Relaxed surfaces of BPd6 (Fddd)

Miller indices refer to the conventional cell with roughly a = 5.7 Å, b = 8.1 Å, c = 17.1 Å. A slab's termination, or an adsorbate's site, needn't be the most stable one. Unless it was free, the lattice is the bulk crystal's, which may come from another functional.

A (111) slab (4 B and 24 Pd atoms), relaxed in r2SCAN:
28
Lattice="4.9197 0 0 -1.6551 8.8832 0 0 0 22.9385" pbc="T T F"
Pd 1.953 4.522 7.268
Pd -0.35 5.969 7.611
Pd 2.055 7.353 7.946
Pd -0.423 8.657 8.251
Pd 3.741 1.186 8.596
B 2.874 5.605 8.673
Pd 1.217 2.561 8.995
Pd 3.746 3.858 9.4
B 2.087 0.864 9.753
Pd 1.216 5.267 9.867
Pd -1.188 6.696 10.216
Pd 1.262 8.021 10.539
Pd 0.401 0.556 10.915
Pd 2.921 1.965 11.295
Pd 0.435 3.268 11.644
Pd 2.955 4.677 12.024
Pd 0.439 6.096 12.4
Pd 2.889 7.42 12.723
Pd 0.485 8.85 13.072
B 1.269 4.37 13.186
Pd 4.53 1.376 13.539
Pd 2.139 2.673 13.944
Pd -0.385 4.048 14.342
B -1.174 8.512 14.265
Pd 2.124 5.46 14.687
Pd -0.354 6.764 14.993
Pd 2.051 8.148 15.328
Pd 1.403 0.711 15.671

A (111) slab with H added as an adsorbate (8 B, 1 H and 48 Pd atoms), relaxed in r2SCAN with the first 28 atoms held:
57
Lattice="3.2645 8.8832 0 -9.8393 0 0 0 0 22.9385" pbc="T T F"
Pd -7.886 4.522 6.018
Pd -2.967 4.522 6.018
Pd -5.27 5.969 6.361
Pd -0.35 5.969 6.361
Pd -2.865 7.353 6.696
Pd 2.055 7.353 6.696
Pd -5.343 8.657 7.001
Pd -0.423 8.657 7.001
Pd -6.098 1.186 7.346
Pd -1.179 1.186 7.346
B -6.965 5.605 7.423
B -2.045 5.605 7.423
Pd -8.622 2.561 7.745
Pd -3.703 2.561 7.745
Pd -6.093 3.858 8.15
Pd -1.174 3.858 8.15
B -7.753 0.864 8.503
B -2.833 0.864 8.503
Pd -3.704 5.267 8.617
Pd 1.216 5.267 8.617
Pd -6.108 6.696 8.966
Pd -1.188 6.696 8.966
Pd -3.658 8.021 9.289
Pd 1.262 8.021 9.289
Pd -9.439 0.556 9.665
Pd -4.519 0.556 9.665
Pd -6.918 1.965 10.045
Pd -1.999 1.965 10.045
Pd -4.488 3.274 10.391
Pd 0.429 3.266 10.383
Pd -6.894 4.676 10.789
Pd -1.964 4.678 10.778
Pd -4.484 6.093 11.155
Pd 0.439 6.092 11.157
Pd -6.951 7.427 11.479
Pd -2.026 7.418 11.483
Pd -4.424 8.846 11.819
Pd 0.474 8.85 11.827
B -3.653 4.367 11.933
B 1.237 4.354 11.929
Pd -5.318 1.391 12.28
Pd -0.385 1.366 12.286
Pd -7.707 2.675 12.694
Pd -2.779 2.671 12.691
B -6.067 8.506 13.009
B -1.192 8.541 13.014
Pd -5.299 4.038 13.102
Pd -0.392 4.029 13.102
Pd -7.687 5.435 13.448
Pd -2.812 5.451 13.446
Pd -5.271 6.77 13.755
Pd -0.397 6.752 13.765
Pd -2.879 8.154 14.078
Pd 2.04 8.217 14.093
Pd -8.453 0.725 14.425
Pd -3.562 0.74 14.429
H 1.264 6.63 14.443

A (111) slab with H added as an adsorbate (8 B, 1 H and 48 Pd atoms), relaxed in r2SCAN with the first 28 atoms held:
57
Lattice="3.2645 8.8832 0 -9.8393 0 0 0 0 22.9385" pbc="T T F"
Pd -7.886 4.522 6.018
Pd -2.967 4.522 6.018
Pd -5.27 5.969 6.361
Pd -0.35 5.969 6.361
Pd -2.865 7.353 6.696
Pd 2.055 7.353 6.696
Pd -5.343 8.657 7.001
Pd -0.423 8.657 7.001
Pd -6.098 1.186 7.346
Pd -1.179 1.186 7.346
B -6.965 5.605 7.423
B -2.045 5.605 7.423
Pd -8.622 2.561 7.745
Pd -3.703 2.561 7.745
Pd -6.093 3.858 8.15
Pd -1.174 3.858 8.15
B -7.753 0.864 8.503
B -2.833 0.864 8.503
Pd -3.704 5.267 8.617
Pd 1.216 5.267 8.617
Pd -6.108 6.696 8.966
Pd -1.188 6.696 8.966
Pd -3.658 8.021 9.289
Pd 1.262 8.021 9.289
Pd -9.439 0.556 9.665
Pd -4.519 0.556 9.665
Pd -6.918 1.965 10.045
Pd -1.999 1.965 10.045
Pd -4.49 3.275 10.392
Pd 0.434 3.268 10.395
Pd -6.883 4.676 10.782
Pd -1.965 4.671 10.771
Pd -4.495 6.1 11.151
Pd 0.434 6.094 11.156
Pd -6.96 7.421 11.475
Pd -2.041 7.413 11.469
Pd -4.449 8.843 11.822
Pd 0.477 8.839 11.83
B -3.657 4.399 11.919
B 1.266 4.374 11.939
Pd -5.326 1.35 12.3
Pd -0.396 1.373 12.288
Pd -7.711 2.676 12.693
Pd -2.785 2.689 12.7
B -6.112 8.507 13.023
B -1.179 8.462 13.019
Pd -5.276 4.004 13.146
Pd -0.384 4.04 13.096
Pd -7.706 5.447 13.446
Pd -2.792 5.458 13.438
H -4.403 2.403 13.621
Pd -5.283 6.754 13.738
Pd -0.347 6.75 13.767
Pd -2.882 8.121 14.083
Pd 2.037 8.143 14.09
Pd -8.44 0.708 14.418
Pd -3.573 0.72 14.424

A (111) slab with H added as an adsorbate (8 B, 1 H and 48 Pd atoms), relaxed in r2SCAN with the first 28 atoms held:
57
Lattice="3.2645 8.8832 0 -9.8393 0 0 0 0 22.9385" pbc="T T F"
Pd -7.886 4.522 6.018
Pd -2.967 4.522 6.018
Pd -5.27 5.969 6.361
Pd -0.35 5.969 6.361
Pd -2.865 7.353 6.696
Pd 2.055 7.353 6.696
Pd -5.343 8.657 7.001
Pd -0.423 8.657 7.001
Pd -6.098 1.186 7.346
Pd -1.179 1.186 7.346
B -6.965 5.605 7.423
B -2.045 5.605 7.423
Pd -8.622 2.561 7.745
Pd -3.703 2.561 7.745
Pd -6.093 3.858 8.15
Pd -1.174 3.858 8.15
B -7.753 0.864 8.503
B -2.833 0.864 8.503
Pd -3.704 5.267 8.617
Pd 1.216 5.267 8.617
Pd -6.108 6.696 8.966
Pd -1.188 6.696 8.966
Pd -3.658 8.021 9.289
Pd 1.262 8.021 9.289
Pd -9.439 0.556 9.665
Pd -4.519 0.556 9.665
Pd -6.918 1.965 10.045
Pd -1.999 1.965 10.045
Pd -4.486 3.267 10.397
Pd 0.434 3.27 10.391
Pd -6.887 4.678 10.779
Pd -1.97 4.674 10.776
Pd -4.488 6.091 11.153
Pd 0.435 6.095 11.158
Pd -6.953 7.421 11.481
Pd -2.034 7.413 11.471
Pd -4.432 8.852 11.82
Pd 0.468 8.854 11.84
B -3.654 4.366 11.942
B 1.265 4.365 11.935
Pd -5.313 1.37 12.29
Pd -0.398 1.377 12.281
Pd -7.704 2.667 12.693
Pd -2.789 2.674 12.71
B -6.086 8.526 13.001
B -1.185 8.495 13.014
Pd -5.31 4.041 13.102
Pd -0.396 4.054 13.088
Pd -7.732 5.445 13.448
Pd -2.815 5.465 13.443
Pd -5.302 6.767 13.736
Pd -0.379 6.771 13.772
Pd 2.016 8.14 14.078
Pd -2.893 8.165 14.07
Pd -8.478 0.714 14.434
Pd -3.623 0.787 14.461
H -2.092 0.34 15.064

A (111) slab with O added as an adsorbate (8 B, 1 O and 48 Pd atoms), relaxed in r2SCAN with the first 28 atoms held:
57
Lattice="3.2645 8.8832 0 -9.8393 0 0 0 0 22.9385" pbc="T T F"
Pd -7.886 4.522 6.018
Pd -2.967 4.522 6.018
Pd -5.27 5.969 6.361
Pd -0.35 5.969 6.361
Pd -2.865 7.353 6.696
Pd 2.055 7.353 6.696
Pd -5.343 8.657 7.001
Pd -0.423 8.657 7.001
Pd -6.098 1.186 7.346
Pd -1.179 1.186 7.346
B -6.965 5.605 7.423
B -2.045 5.605 7.423
Pd -8.622 2.561 7.745
Pd -3.703 2.561 7.745
Pd -6.093 3.858 8.15
Pd -1.174 3.858 8.15
B -7.753 0.864 8.503
B -2.833 0.864 8.503
Pd -3.704 5.267 8.617
Pd 1.216 5.267 8.617
Pd -6.108 6.696 8.966
Pd -1.188 6.696 8.966
Pd -3.658 8.021 9.289
Pd 1.262 8.021 9.289
Pd -9.439 0.556 9.665
Pd -4.519 0.556 9.665
Pd -6.918 1.965 10.045
Pd -1.999 1.965 10.045
Pd -4.49 3.273 10.387
Pd 0.425 3.259 10.38
Pd -6.899 4.685 10.811
Pd -1.968 4.675 10.775
Pd -4.491 6.094 11.151
Pd 0.431 6.09 11.159
Pd -6.951 7.441 11.472
Pd -2.025 7.405 11.493
Pd -4.419 8.85 11.818
Pd 0.462 8.853 11.825
B 1.221 4.347 11.924
B -3.656 4.365 11.926
Pd -5.325 1.396 12.279
Pd -0.405 1.375 12.303
Pd -7.716 2.669 12.688
Pd -2.791 2.671 12.694
B -6.057 8.527 13.003
B -1.211 8.551 13.005
Pd -5.299 4.038 13.094
Pd -0.406 4.047 13.102
Pd -2.832 5.461 13.439
Pd -7.691 5.419 13.464
Pd -5.289 6.778 13.745
Pd -0.434 6.767 13.813
Pd -2.896 8.168 14.083
Pd 2.045 8.242 14.083
Pd -8.456 0.745 14.431
Pd -3.574 0.742 14.424
O 1.265 6.556 14.87

A (111) slab with O added as an adsorbate (8 B, 1 O and 48 Pd atoms), relaxed in r2SCAN with the first 28 atoms held:
57
Lattice="3.2645 8.8832 0 -9.8393 0 0 0 0 22.9385" pbc="T T F"
Pd -7.886 4.522 6.018
Pd -2.967 4.522 6.018
Pd -5.27 5.969 6.361
Pd -0.35 5.969 6.361
Pd -2.865 7.353 6.696
Pd 2.055 7.353 6.696
Pd -5.343 8.657 7.001
Pd -0.423 8.657 7.001
Pd -6.098 1.186 7.346
Pd -1.179 1.186 7.346
B -6.965 5.605 7.423
B -2.045 5.605 7.423
Pd -8.622 2.561 7.745
Pd -3.703 2.561 7.745
Pd -6.093 3.858 8.15
Pd -1.174 3.858 8.15
B -7.753 0.864 8.503
B -2.833 0.864 8.503
Pd -3.704 5.267 8.617
Pd 1.216 5.267 8.617
Pd -6.108 6.696 8.966
Pd -1.188 6.696 8.966
Pd -3.658 8.021 9.289
Pd 1.262 8.021 9.289
Pd -9.439 0.556 9.665
Pd -4.519 0.556 9.665
Pd -6.918 1.965 10.045
Pd -1.999 1.965 10.045
Pd -4.486 3.272 10.396
Pd 0.436 3.265 10.393
Pd -6.888 4.678 10.776
Pd -1.967 4.672 10.773
Pd -4.501 6.097 11.157
Pd 0.436 6.092 11.154
Pd -6.964 7.429 11.507
Pd -2.047 7.403 11.462
Pd 0.464 8.846 11.822
Pd -4.422 8.862 11.821
B -3.651 4.379 11.937
B 1.265 4.361 11.937
Pd -5.297 1.385 12.303
Pd -0.398 1.366 12.274
Pd -7.691 2.671 12.697
Pd -2.795 2.669 12.694
B -6.052 8.535 13.011
B -1.212 8.485 12.989
Pd -5.296 4.05 13.107
Pd -0.395 4.039 13.086
Pd -7.711 5.439 13.437
Pd -2.804 5.475 13.438
Pd -5.274 6.776 13.749
Pd -0.364 6.773 13.745
Pd 2.067 8.106 14.114
Pd -2.894 8.191 14.082
Pd -8.484 0.74 14.449
Pd -3.576 0.756 14.428
O -2.133 0.109 15.528

A (013) slab (8 B and 48 Pd atoms), relaxed in r2SCAN:
56
Lattice="5.7071 0 0 0 14.7665 0 0 0 23.5873" pbc="T T F"
Pd 3.508 6.553 8.147
Pd 1.061 1.041 8.225
Pd 3.879 1.416 8.249
Pd 1.747 3.835 8.205
Pd 4.524 4.142 8.202
Pd 0.601 6.397 8.229
Pd 2.101 8.9 8.277
Pd 2.246 13.403 8.327
Pd 5.117 13.54 8.328
Pd 4.994 8.834 8.416
B 0.024 2.646 8.476
Pd 3.666 11.134 8.468
Pd 0.706 11.157 8.494
B 2.073 7.211 9.434
B 3.631 14.442 9.419
Pd 0.623 2.95 10.483
Pd 3.438 3.03 10.481
Pd 2.099 5.462 10.516
Pd 4.928 5.579 10.513
Pd 2.195 0.535 10.63
Pd 5.075 0.53 10.642
Pd 0.671 7.992 10.69
Pd 3.563 7.986 10.674
Pd 2.238 10.39 10.699
Pd 0.792 12.882 10.701
Pd 5.014 10.392 10.774
Pd 3.638 12.832 10.752
B 4.879 3.892 11.682
B 0.828 11.21 11.906
Pd 2.069 2.27 12.836
Pd 0.693 4.709 12.813
Pd 4.915 2.22 12.886
Pd 3.469 4.711 12.888
Pd 2.144 7.115 12.913
Pd 5.036 7.109 12.897
Pd 0.632 14.572 12.945
Pd 3.512 14.567 12.957
Pd 0.779 9.523 13.074
Pd 3.608 9.639 13.072
Pd 2.27 12.071 13.106
Pd 5.084 12.151 13.105
B 2.076 0.66 14.169
B 3.634 7.89 14.153
Pd 5.001 3.944 15.094
Pd 2.041 3.967 15.119
B 5.683 12.455 15.111
Pd 0.713 6.267 15.171
Pd 0.59 1.561 15.259
Pd 3.462 1.698 15.261
Pd 3.606 6.201 15.31
Pd 1.828 13.685 15.338
Pd 2.199 8.548 15.44
Pd 5.106 8.704 15.358
Pd 1.183 10.959 15.385
Pd 3.96 11.266 15.382
Pd 4.646 14.06 15.362

A (013) slab with H added as an adsorbate (16 B, 1 H and 96 Pd atoms), relaxed in r2SCAN with the first 58 atoms held:
113
Lattice="11.4142 0 0 0 14.7665 0 0 0 23.5873" pbc="T T F"
Pd 3.508 6.553 6.897
Pd 9.215 6.553 6.897
Pd 1.061 1.041 6.975
Pd 6.768 1.041 6.975
Pd 3.879 1.416 6.999
Pd 9.586 1.416 6.999
Pd 1.747 3.835 6.955
Pd 7.455 3.835 6.955
Pd 4.524 4.142 6.952
Pd 10.231 4.142 6.952
Pd 0.601 6.397 6.979
Pd 6.308 6.397 6.979
Pd 2.101 8.9 7.027
Pd 7.808 8.9 7.027
Pd 2.246 13.403 7.077
Pd 7.953 13.403 7.077
Pd 5.117 13.54 7.078
Pd 10.824 13.54 7.078
B 0.024 2.646 7.226
B 5.731 2.646 7.226
Pd 4.994 8.834 7.166
Pd 10.701 8.834 7.166
Pd 3.666 11.134 7.218
Pd 9.373 11.134 7.218
Pd 0.706 11.157 7.244
Pd 6.413 11.157 7.244
B 2.073 7.211 8.184
B 7.78 7.211 8.184
B 3.631 14.442 8.169
B 9.338 14.442 8.169
Pd 0.623 2.95 9.233
Pd 3.438 3.03 9.231
Pd 6.33 2.95 9.233
Pd 9.145 3.03 9.231
Pd 2.099 5.462 9.266
Pd 7.806 5.462 9.266
Pd 4.928 5.579 9.263
Pd 10.635 5.579 9.263
Pd 2.195 0.535 9.38
Pd 5.075 0.53 9.392
Pd 7.902 0.535 9.38
Pd 10.782 0.53 9.392
Pd 0.671 7.992 9.44
Pd 3.563 7.986 9.424
Pd 6.378 7.992 9.44
Pd 9.27 7.986 9.424
Pd 2.238 10.39 9.449
Pd 7.945 10.39 9.449
Pd 5.014 10.392 9.524
Pd 10.721 10.392 9.524
Pd 3.638 12.832 9.502
Pd 9.345 12.832 9.502
Pd 0.792 12.882 9.451
Pd 6.499 12.882 9.451
B 4.879 3.892 10.432
B 10.586 3.892 10.432
B 0.828 11.21 10.656
B 6.535 11.21 10.656
Pd 4.973 2.229 11.647
Pd 2.13 2.268 11.596
Pd 7.825 2.298 11.585
Pd 0.705 4.711 11.578
Pd 3.489 4.729 11.646
Pd 6.398 4.721 11.582
Pd 9.195 4.737 11.644
Pd 10.674 2.234 11.651
Pd 2.118 7.115 11.651
Pd 5.014 7.134 11.66
Pd 7.822 7.121 11.664
Pd 10.717 7.123 11.673
Pd 3.613 14.548 11.729
Pd 0.707 14.556 11.675
Pd 9.318 14.579 11.719
Pd 0.749 9.534 11.828
Pd 3.575 9.635 11.78
Pd 6.463 9.553 11.845
Pd 9.298 9.622 11.768
Pd 2.235 12.1 11.839
Pd 5.007 12.084 11.833
Pd 6.428 14.567 11.754
Pd 7.932 12.108 11.881
Pd 10.732 12.112 11.889
B 2.129 0.635 12.892
B 7.941 0.757 12.921
B 3.568 7.915 12.897
B 9.271 7.924 12.921
B 6.411 12.93 13.135
Pd 5.024 3.927 13.892
Pd 2.104 3.974 13.898
Pd 7.786 3.97 13.868
Pd 10.731 3.999 13.86
Pd 0.725 6.319 13.923
Pd 6.403 6.299 13.926
Pd 3.621 1.497 14.032
Pd 6.413 1.531 14.031
Pd 0.719 1.623 14.002
B 10.774 12.181 13.988
Pd 9.308 1.692 14.075
Pd 3.592 6.268 14.071
Pd 9.261 6.264 14.078
Pd 2.145 8.696 14.15
Pd 7.798 8.708 14.139
Pd 10.739 8.75 14.109
Pd 5.023 8.766 14.108
Pd 0.955 11.114 14.123
Pd 3.631 11.242 14.094
Pd 2.121 13.724 14.082
Pd 10.716 14.091 14.07
Pd 9.176 11.109 14.16
Pd 6.405 11.206 14.203
Pd 4.932 13.781 14.177
Pd 7.922 13.833 14.202
H 3.555 3.266 14.625

A (013) slab with H added as an adsorbate (16 B, 1 H and 96 Pd atoms), relaxed in r2SCAN with the first 58 atoms held:
113
Lattice="11.4142 0 0 0 14.7665 0 0 0 23.5873" pbc="T T F"
Pd 3.508 6.553 6.897
Pd 9.215 6.553 6.897
Pd 1.061 1.041 6.975
Pd 6.768 1.041 6.975
Pd 3.879 1.416 6.999
Pd 9.586 1.416 6.999
Pd 1.747 3.835 6.955
Pd 7.455 3.835 6.955
Pd 4.524 4.142 6.952
Pd 10.231 4.142 6.952
Pd 0.601 6.397 6.979
Pd 6.308 6.397 6.979
Pd 2.101 8.9 7.027
Pd 7.808 8.9 7.027
Pd 2.246 13.403 7.077
Pd 7.953 13.403 7.077
Pd 5.117 13.54 7.078
Pd 10.824 13.54 7.078
B 0.024 2.646 7.226
B 5.731 2.646 7.226
Pd 4.994 8.834 7.166
Pd 10.701 8.834 7.166
Pd 3.666 11.134 7.218
Pd 9.373 11.134 7.218
Pd 0.706 11.157 7.244
Pd 6.413 11.157 7.244
B 2.073 7.211 8.184
B 7.78 7.211 8.184
B 3.631 14.442 8.169
B 9.338 14.442 8.169
Pd 0.623 2.95 9.233
Pd 3.438 3.03 9.231
Pd 6.33 2.95 9.233
Pd 9.145 3.03 9.231
Pd 2.099 5.462 9.266
Pd 7.806 5.462 9.266
Pd 4.928 5.579 9.263
Pd 10.635 5.579 9.263
Pd 2.195 0.535 9.38
Pd 5.075 0.53 9.392
Pd 7.902 0.535 9.38
Pd 10.782 0.53 9.392
Pd 0.671 7.992 9.44
Pd 3.563 7.986 9.424
Pd 6.378 7.992 9.44
Pd 9.27 7.986 9.424
Pd 2.238 10.39 9.449
Pd 7.945 10.39 9.449
Pd 5.014 10.392 9.524
Pd 10.721 10.392 9.524
Pd 3.638 12.832 9.502
Pd 9.345 12.832 9.502
Pd 0.792 12.882 9.451
Pd 6.499 12.882 9.451
B 4.879 3.892 10.432
B 10.586 3.892 10.432
B 0.828 11.21 10.656
B 6.535 11.21 10.656
Pd 4.967 2.227 11.643
Pd 2.13 2.274 11.589
Pd 7.824 2.299 11.584
Pd 0.7 4.707 11.578
Pd 3.485 4.734 11.636
Pd 6.399 4.717 11.579
Pd 9.193 4.736 11.644
Pd 10.674 2.232 11.654
Pd 2.111 7.116 11.651
Pd 5.02 7.131 11.662
Pd 7.822 7.12 11.662
Pd 10.714 7.121 11.672
Pd 3.615 14.548 11.72
Pd 0.716 14.563 11.682
Pd 9.319 14.58 11.723
Pd 0.75 9.536 11.83
Pd 3.578 9.632 11.793
Pd 6.458 9.553 11.847
Pd 9.297 9.62 11.767
Pd 2.231 12.106 11.842
Pd 5.005 12.091 11.834
Pd 6.43 14.57 11.754
Pd 7.93 12.107 11.883
Pd 10.729 12.117 11.885
B 2.156 0.65 12.896
B 7.938 0.763 12.924
B 3.566 7.882 12.885
B 9.269 7.922 12.919
B 6.407 12.935 13.141
Pd 5.006 3.918 13.861
Pd 2.126 3.96 13.87
Pd 7.79 3.967 13.873
Pd 10.727 3.995 13.864
Pd 0.743 6.31 13.922
Pd 6.389 6.289 13.927
Pd 6.4 1.547 14.026
Pd 0.728 1.635 14.002
Pd 3.606 1.557 14.02
B 10.749 12.187 13.98
Pd 9.308 1.686 14.082
Pd 3.59 6.234 14.068
Pd 9.259 6.261 14.075
Pd 7.779 8.691 14.131
Pd 10.753 8.73 14.102
Pd 0.933 11.123 14.124
Pd 3.632 11.277 14.137
Pd 2.123 13.739 14.086
Pd 10.725 14.098 14.079
Pd 2.165 8.687 14.188
Pd 4.997 8.75 14.151
Pd 9.173 11.086 14.158
Pd 6.415 11.211 14.2
Pd 4.929 13.815 14.164
Pd 7.928 13.836 14.199
H 3.557 9.681 14.861

A (013) slab with O added as an adsorbate (16 B, 1 O and 96 Pd atoms), relaxed in r2SCAN with the first 58 atoms held:
113
Lattice="11.4142 0 0 0 14.7665 0 0 0 23.5873" pbc="T T F"
Pd 3.508 6.553 6.897
Pd 9.215 6.553 6.897
Pd 1.061 1.041 6.975
Pd 6.768 1.041 6.975
Pd 3.879 1.416 6.999
Pd 9.586 1.416 6.999
Pd 1.747 3.835 6.955
Pd 7.455 3.835 6.955
Pd 4.524 4.142 6.952
Pd 10.231 4.142 6.952
Pd 0.601 6.397 6.979
Pd 6.308 6.397 6.979
Pd 2.101 8.9 7.027
Pd 7.808 8.9 7.027
Pd 2.246 13.403 7.077
Pd 7.953 13.403 7.077
Pd 5.117 13.54 7.078
Pd 10.824 13.54 7.078
B 0.024 2.646 7.226
B 5.731 2.646 7.226
Pd 4.994 8.834 7.166
Pd 10.701 8.834 7.166
Pd 3.666 11.134 7.218
Pd 9.373 11.134 7.218
Pd 0.706 11.157 7.244
Pd 6.413 11.157 7.244
B 2.073 7.211 8.184
B 7.78 7.211 8.184
B 3.631 14.442 8.169
B 9.338 14.442 8.169
Pd 0.623 2.95 9.233
Pd 3.438 3.03 9.231
Pd 6.33 2.95 9.233
Pd 9.145 3.03 9.231
Pd 2.099 5.462 9.266
Pd 7.806 5.462 9.266
Pd 4.928 5.579 9.263
Pd 10.635 5.579 9.263
Pd 2.195 0.535 9.38
Pd 5.075 0.53 9.392
Pd 7.902 0.535 9.38
Pd 10.782 0.53 9.392
Pd 0.671 7.992 9.44
Pd 3.563 7.986 9.424
Pd 6.378 7.992 9.44
Pd 9.27 7.986 9.424
Pd 2.238 10.39 9.449
Pd 7.945 10.39 9.449
Pd 5.014 10.392 9.524
Pd 10.721 10.392 9.524
Pd 3.638 12.832 9.502
Pd 9.345 12.832 9.502
Pd 0.792 12.882 9.451
Pd 6.499 12.882 9.451
B 4.879 3.892 10.432
B 10.586 3.892 10.432
B 0.828 11.21 10.656
B 6.535 11.21 10.656
Pd 4.963 2.22 11.64
Pd 10.668 2.218 11.639
Pd 2.109 2.263 11.591
Pd 7.837 2.263 11.59
Pd 0.691 4.705 11.576
Pd 3.478 4.719 11.644
Pd 6.405 4.704 11.577
Pd 9.191 4.73 11.635
Pd 2.115 7.11 11.661
Pd 5.006 7.117 11.674
Pd 7.825 7.118 11.66
Pd 10.725 7.123 11.661
Pd 0.707 14.536 11.691
Pd 6.42 14.55 11.691
Pd 9.331 14.534 11.709
Pd 3.61 14.551 11.705
Pd 0.757 9.539 11.83
Pd 6.46 9.535 11.832
Pd 3.586 9.621 11.771
Pd 9.293 9.635 11.775
Pd 2.226 12.102 11.85
Pd 7.94 12.098 11.844
Pd 10.742 12.096 11.82
Pd 5.023 12.11 11.875
B 2.154 0.639 12.895
B 7.867 0.637 12.892
B 3.553 7.923 12.923
B 9.291 7.917 12.901
Pd 2.065 3.946 13.865
Pd 7.836 3.944 13.862
Pd 10.702 3.907 13.857
Pd 5.007 3.964 13.853
Pd 0.693 6.277 13.923
Pd 6.432 6.284 13.922
Pd 0.663 1.496 14.006
Pd 9.313 1.519 14.03
Pd 3.557 1.64 14.015
Pd 6.417 1.605 13.992
B 5.055 12.16 13.956
Pd 3.551 6.248 14.069
Pd 9.295 6.24 14.06
Pd 2.08 8.709 14.131
Pd 5.038 8.734 14.102
Pd 7.858 8.684 14.148
Pd 10.735 8.766 14.106
Pd 3.441 11.112 14.146
Pd 6.662 11.109 14.131
Pd 9.366 11.249 14.094
Pd 0.714 11.256 14.084
Pd 2.154 13.748 14.096
Pd 7.858 13.743 14.091
Pd 10.713 13.754 14.053
Pd 4.986 14.065 14.086
B 10.742 12.177 15.455
O 10.783 12.146 16.693

A (013) slab with O added as an adsorbate (16 B, 1 O and 96 Pd atoms), relaxed in r2SCAN with the first 58 atoms held:
113
Lattice="11.4142 0 0 0 14.7665 0 0 0 23.5873" pbc="T T F"
Pd 3.508 6.553 6.897
Pd 9.215 6.553 6.897
Pd 1.061 1.041 6.975
Pd 6.768 1.041 6.975
Pd 3.879 1.416 6.999
Pd 9.586 1.416 6.999
Pd 1.747 3.835 6.955
Pd 7.455 3.835 6.955
Pd 4.524 4.142 6.952
Pd 10.231 4.142 6.952
Pd 0.601 6.397 6.979
Pd 6.308 6.397 6.979
Pd 2.101 8.9 7.027
Pd 7.808 8.9 7.027
Pd 2.246 13.403 7.077
Pd 7.953 13.403 7.077
Pd 5.117 13.54 7.078
Pd 10.824 13.54 7.078
B 0.024 2.646 7.226
B 5.731 2.646 7.226
Pd 4.994 8.834 7.166
Pd 10.701 8.834 7.166
Pd 3.666 11.134 7.218
Pd 9.373 11.134 7.218
Pd 0.706 11.157 7.244
Pd 6.413 11.157 7.244
B 2.073 7.211 8.184
B 7.78 7.211 8.184
B 3.631 14.442 8.169
B 9.338 14.442 8.169
Pd 0.623 2.95 9.233
Pd 3.438 3.03 9.231
Pd 6.33 2.95 9.233
Pd 9.145 3.03 9.231
Pd 2.099 5.462 9.266
Pd 7.806 5.462 9.266
Pd 4.928 5.579 9.263
Pd 10.635 5.579 9.263
Pd 2.195 0.535 9.38
Pd 5.075 0.53 9.392
Pd 7.902 0.535 9.38
Pd 10.782 0.53 9.392
Pd 0.671 7.992 9.44
Pd 3.563 7.986 9.424
Pd 6.378 7.992 9.44
Pd 9.27 7.986 9.424
Pd 2.238 10.39 9.449
Pd 7.945 10.39 9.449
Pd 5.014 10.392 9.524
Pd 10.721 10.392 9.524
Pd 3.638 12.832 9.502
Pd 9.345 12.832 9.502
Pd 0.792 12.882 9.451
Pd 6.499 12.882 9.451
B 4.879 3.892 10.432
B 10.586 3.892 10.432
B 0.828 11.21 10.656
B 6.535 11.21 10.656
Pd 2.126 2.302 11.584
Pd 7.836 2.299 11.586
Pd 0.698 4.725 11.58
Pd 3.491 4.744 11.644
Pd 6.408 4.72 11.58
Pd 9.201 4.747 11.645
Pd 4.975 2.24 11.656
Pd 10.678 2.24 11.657
Pd 2.121 7.137 11.675
Pd 5.018 7.129 11.667
Pd 7.827 7.132 11.662
Pd 10.72 7.138 11.67
Pd 0.722 14.579 11.741
Pd 3.624 14.574 11.739
Pd 6.431 14.576 11.747
Pd 9.331 14.571 11.747
Pd 0.757 9.554 11.843
Pd 3.595 9.633 11.793
Pd 6.459 9.556 11.844
Pd 9.297 9.637 11.776
Pd 4.992 12.094 11.842
Pd 10.709 12.079 11.845
Pd 2.218 12.11 11.892
Pd 7.931 12.106 11.877
B 2.231 0.759 12.915
B 7.936 0.75 12.92
B 3.586 7.916 12.921
B 9.272 7.923 12.921
B 6.403 12.934 13.121
B 0.682 12.952 13.119
Pd 2.11 3.952 13.874
Pd 5.038 3.965 13.872
Pd 7.83 3.955 13.876
Pd 10.733 3.956 13.873
Pd 0.728 6.309 13.914
Pd 6.447 6.322 13.927
Pd 0.713 1.565 14.029
Pd 6.422 1.57 14.029
Pd 3.642 1.623 14.069
Pd 9.347 1.603 14.076
Pd 3.583 6.251 14.071
Pd 9.28 6.265 14.08
Pd 5.056 8.759 14.109
Pd 7.852 8.788 14.135
Pd 10.722 8.772 14.112
Pd 9.304 11.263 14.104
Pd 2.118 8.697 14.196
Pd 6.471 11.232 14.194
Pd 3.666 11.273 14.167
Pd 2.198 13.841 14.195
Pd 7.901 13.826 14.211
Pd 10.664 13.85 14.185
Pd 4.976 13.857 14.171
Pd 0.668 11.255 14.252
O 2.239 10.421 15.238
